Computed properties of Nb8AlGaGe2 (P422)

This crystal was modelled from Ta4AlGe (I422; itself a constructed crystal) by replacing 50% of the Al by Ga in an ordered pattern, then replacing Ta by Nb.

We optimised the atoms and lattice with plane-wave r2SCAN in our DFT code, keeping the symmetry. For comparison we relaxed it with the hybrid HSE06 (our DFT code) and PBEsol (our DFT code).

Computing times, on virtual CPUs of a shared AMD EPYC server
Method | k-points | One run
r2SCAN (our DFT code) | 6×5×5 | 80 s on 1 CPU
PBEsol (our DFT code) | 6×5×5 | 40 s on 1 CPU
r2SCAN+SOC (our DFT code) | 6×5×5 | 82 s on 2 CPUs
HSE12s (our DFT code) | 6×5×5 | 88 s on 6 CPUs
HSE06 (our DFT code) | 6×5×5 | 1.7 min on 6 CPUs
One run is the wall time to compute the 12-atom cell from scratch, at fixed geometry with those k-points, plus any analysis of its bands, orbitals and charges, which differs between methods.

HSE06 tends to make a metal's bands too wide and its moments too large, so a GGA is often nearer to measurement. The density of states is a broadened average over interpolated bands, and can be 20% or more from the value at the Fermi level itself.

Property | Method and value
Formation energy (eV/atom) | r2SCAN gives −0.379, HSE06 gives −0.415, PBEsol gives −0.350
Volume per atom (Å³) | r2SCAN gives 17.09, HSE06 gives 16.91, PBEsol gives 16.72
Bulk modulus (GPa) | PBEsol gives 185
Density of states within 0.4 eV of E_F (states/eV per atom) | r2SCAN gives 0.68, HSE06 gives 0.54, PBEsol gives 0.72
Shear modulus (GPa) | PBEsol gives 98
Debye temperature from elasticity (K) | PBEsol gives 450

It has no band gap in r2SCAN, and the states at the Fermi level are mainly Nb d. It has none in HSE12s or HSE06 either. VdW-DF2 in the program VASP disagrees on the formation energy, giving −0.182 eV/atom.

At 0 K, r2SCAN finds no imaginary vibration at the zone centre.

The crystal is tetragonal, P422 (No. 89), with a = 6.266 Å, c = 5.223 Å. Its sites are Ga 1a (0, 0, 0); Al 1d (1/2, 1/2, 1/2); Ge 1b (0, 0, 1/2), 1c (1/2, 1/2, 0); Nb 8p (0.341, 0.157, 0.250).